Relaxed structures from a DFT study of the reaction GeH4(g) → GeH3* + H* (dissociative adsorption) at the two atoms of one dimer (bare Si and bare Si) on clean Ge(001)-2×1, with its top layer of Si

They can include metastable forms and reference structures, such as a clean host or a free molecule. Learned potentials proposed many of the starting structures, and made any amorphous part.

A slab (Ge97H36Si16), relaxed in r2SCAN+rVV10 with the first 64 atoms held:
149
Lattice="16.001 0 0 0 16.001 0 0 0 25" pbc="T T F"
H 2 0.829 6
H 6 0.829 6
H 10.001 0.829 6
H 14.001 0.829 6
H 2 3.171 6
H 6 3.171 6
H 10.001 3.171 6
H 14.001 3.171 6
H 2 4.829 6
H 6 4.829 6
H 10.001 4.829 6
H 14.001 4.829 6
H 2 7.171 6
H 6 7.171 6
H 10.001 7.171 6
H 14.001 7.171 6
H 2 8.83 6
H 6 8.83 6
H 10.001 8.83 6
H 14.001 8.83 6
H 2 11.172 6
H 6 11.172 6
H 10.001 11.172 6
H 14.001 11.172 6
H 2 12.83 6
H 6 12.83 6
H 10.001 12.83 6
H 14.001 12.83 6
H 2 15.172 6
H 6 15.172 6
H 10.001 15.172 6
H 14.001 15.172 6
Ge 2 2 7
Ge 6 2 7
Ge 10.001 2 7
Ge 14.001 2 7
Ge 2 6 7
Ge 6 6 7
Ge 10.001 6 7
Ge 14.001 6 7
Ge 2 10.001 7
Ge 6 10.001 7
Ge 10.001 10.001 7
Ge 14.001 10.001 7
Ge 2 14.001 7
Ge 6 14.001 7
Ge 10.001 14.001 7
Ge 14.001 14.001 7
Ge 0 2 8.414
Ge 4 2 8.414
Ge 8.001 2 8.414
Ge 12.001 2 8.414
Ge 0 6 8.414
Ge 4 6 8.414
Ge 8.001 6 8.414
Ge 12.001 6 8.414
Ge 0 10.001 8.414
Ge 4 10.001 8.414
Ge 8.001 10.001 8.414
Ge 12.001 10.001 8.414
Ge 0 14.001 8.414
Ge 4 14.001 8.414
Ge 8.001 14.001 8.414
Ge 12.001 14.001 8.414
Ge 4.014 0 9.828
Ge 7.929 0.002 9.824
Ge 15.924 0.001 9.822
Ge 4.075 4 9.817
Ge 7.99 4.001 9.823
Ge 12.078 4 9.816
Ge 15.984 4.001 9.826
Ge 4.015 8 9.828
Ge 7.929 7.999 9.824
Ge 12.015 8.002 9.825
Ge 15.924 8 9.822
Ge 4.076 12.001 9.821
Ge 7.986 12.001 9.826
Ge 12.072 12.001 9.822
Ge 15.985 12.001 9.827
Ge 12.016 15.999 9.824
Ge 1.957 0.001 11.123
Ge 2.042 4.001 11.115
Ge 10.047 4.001 11.113
Ge 1.958 8 11.124
Ge 9.966 8.001 11.127
Ge 2.042 12.002 11.119
Ge 10.038 12.003 11.125
Ge 9.967 15.999 11.125
Ge 6.033 4 11.345
Ge 5.967 0.002 11.355
Ge 13.964 0.002 11.355
Ge 14.032 4 11.353
Ge 5.967 7.999 11.356
Ge 13.964 7.999 11.355
Ge 6.035 12.002 11.355
Ge 14.032 12.001 11.355
Ge 1.996 2.005 12.493
Ge 10.009 2.001 12.481
Ge 1.997 5.995 12.496
Ge 10.007 5.998 12.486
Ge 1.998 10.002 12.494
Ge 9.998 10.003 12.497
Ge 1.998 14.001 12.497
Ge 9.998 14 12.501
Ge 6.001 2.007 12.829
Ge 13.98 2.003 12.834
Ge 6 5.994 12.828
Ge 13.98 5.998 12.833
Ge 6.001 10.001 12.834
Ge 13.994 10.001 12.833
Ge 6.002 14.002 12.833
Ge 13.994 14.002 12.833
Ge 0.114 1.897 14.131
Ge 8.154 1.919 14.088
Ge 3.871 2.106 14.136
Ge 11.857 2.13 14.15
Ge 3.872 5.893 14.138
Ge 0.114 6.103 14.131
Ge 8.149 6.082 14.094
Ge 0.123 9.899 14.135
Ge 8.126 9.895 14.142
Ge 3.871 10.106 14.137
Ge 11.866 10.099 14.14
Ge 3.873 13.896 14.138
Ge 11.868 13.904 14.143
Ge 0.122 14.104 14.138
Ge 8.125 14.111 14.145
Ge 11.858 5.87 14.152
Si 2.959 0 14.848
Si 10.958 0.018 14.838
Si 2.96 8 14.849
Si 10.959 7.983 14.837
Si 1.017 3.999 14.853
Si 1.038 12.002 14.853
Si 9.035 12.002 14.858
Si 8.991 4 15.005
Si 8.736 0.031 15.543
Si 8.736 7.975 15.54
Si 0.736 0.003 15.563
Si 3.246 4 15.571
Si 0.736 7.998 15.559
Si 3.262 12.001 15.573
Si 11.257 12.001 15.564
Si 11.315 3.999 15.677
H 6.219 2.719 16.659
H 8.352 3.991 16.68
H 6.227 5.266 16.743
Ge 6.835 3.973 17.241
H 7.033 3.92 18.746

A slab (Ge97H36Si16), relaxed in r2SCAN+rVV10 with the first 64 atoms held:
149
Lattice="16.001 0 0 0 16.001 0 0 0 25" pbc="T T F"
H 2 0.829 6
H 6 0.829 6
H 10.001 0.829 6
H 14.001 0.829 6
H 2 3.171 6
H 6 3.171 6
H 10.001 3.171 6
H 14.001 3.171 6
H 2 4.829 6
H 6 4.829 6
H 10.001 4.829 6
H 14.001 4.829 6
H 2 7.171 6
H 6 7.171 6
H 10.001 7.171 6
H 14.001 7.171 6
H 2 8.83 6
H 6 8.83 6
H 10.001 8.83 6
H 14.001 8.83 6
H 2 11.172 6
H 6 11.172 6
H 10.001 11.172 6
H 14.001 11.172 6
H 2 12.83 6
H 6 12.83 6
H 10.001 12.83 6
H 14.001 12.83 6
H 2 15.172 6
H 6 15.172 6
H 10.001 15.172 6
H 14.001 15.172 6
Ge 2 2 7
Ge 6 2 7
Ge 10.001 2 7
Ge 14.001 2 7
Ge 2 6 7
Ge 6 6 7
Ge 10.001 6 7
Ge 14.001 6 7
Ge 2 10.001 7
Ge 6 10.001 7
Ge 10.001 10.001 7
Ge 14.001 10.001 7
Ge 2 14.001 7
Ge 6 14.001 7
Ge 10.001 14.001 7
Ge 14.001 14.001 7
Ge 0 2 8.414
Ge 4 2 8.414
Ge 8.001 2 8.414
Ge 12.001 2 8.414
Ge 0 6 8.414
Ge 4 6 8.414
Ge 8.001 6 8.414
Ge 12.001 6 8.414
Ge 0 10.001 8.414
Ge 4 10.001 8.414
Ge 8.001 10.001 8.414
Ge 12.001 10.001 8.414
Ge 0 14.001 8.414
Ge 4 14.001 8.414
Ge 8.001 14.001 8.414
Ge 12.001 14.001 8.414
Ge 4.015 0 9.827
Ge 7.928 0 9.822
Ge 12.015 0 9.826
Ge 15.924 0 9.821
Ge 4.077 4.001 9.821
Ge 7.987 3.999 9.825
Ge 12.073 4.002 9.825
Ge 15.987 4.001 9.828
Ge 4.016 8 9.825
Ge 7.924 8 9.816
Ge 12.012 8 9.824
Ge 15.926 8 9.818
Ge 4.077 12 9.821
Ge 7.986 12.003 9.824
Ge 12.072 11.999 9.824
Ge 15.987 12 9.828
Ge 1.957 -0.001 11.12
Ge 9.962 0 11.124
Ge 2.043 4.001 11.123
Ge 10.037 4 11.128
Ge 1.958 7.999 11.117
Ge 9.955 8 11.115
Ge 2.043 11.999 11.123
Ge 10.035 12.004 11.125
Ge 13.969 8 11.347
Ge 5.968 -0.001 11.355
Ge 13.966 0 11.355
Ge 6.037 4 11.352
Ge 14.034 4.002 11.358
Ge 5.969 8.001 11.351
Ge 6.037 12 11.352
Ge 14.034 11.998 11.357
Ge 2.001 1.999 12.494
Ge 10.001 1.998 12.498
Ge 2.006 6.004 12.497
Ge 9.997 6.002 12.49
Ge 2.006 9.995 12.494
Ge 9.993 10.001 12.481
Ge 2.001 14.001 12.497
Ge 10.001 14.004 12.501
Ge 6.006 2 12.833
Ge 14.001 2 12.836
Ge 6.02 5.999 12.826
Ge 14.002 6.008 12.832
Ge 6.02 10.001 12.827
Ge 14.001 9.993 12.833
Ge 6.005 14 12.832
Ge 14 14 12.834
Ge 0.129 1.894 14.14
Ge 8.133 1.9 14.14
Ge 3.876 2.104 14.136
Ge 11.873 2.108 14.142
Ge 3.892 5.893 14.129
Ge 11.852 5.919 14.102
Ge 0.132 6.109 14.141
Ge 8.138 6.128 14.147
Ge 0.134 9.893 14.139
Ge 8.14 9.874 14.144
Ge 3.89 10.108 14.128
Ge 11.846 10.084 14.092
Ge 3.877 13.895 14.138
Ge 11.875 13.892 14.144
Ge 0.128 14.106 14.141
Ge 8.131 14.101 14.142
Si 1.044 4 14.848
Si 9.039 4.016 14.834
Si 2.998 8 14.842
Si 1.045 12.001 14.848
Si 9.04 11.985 14.835
Si 2.962 -0.001 14.851
Si 10.962 -0.001 14.855
Si 10.992 8.002 15.003
Si 11.258 4.023 15.542
Si 11.26 11.975 15.542
Si 0.74 0 15.578
Si 8.741 0 15.568
Si 3.267 4.003 15.567
Si 0.777 8 15.57
Si 3.268 11.997 15.569
Si 8.669 8.001 15.67
H 13.98 8.221 16.069
H 11.558 8.014 16.688
Ge 13.069 8.012 17.258
H 13.201 6.645 17.899
H 13.063 9.171 18.236
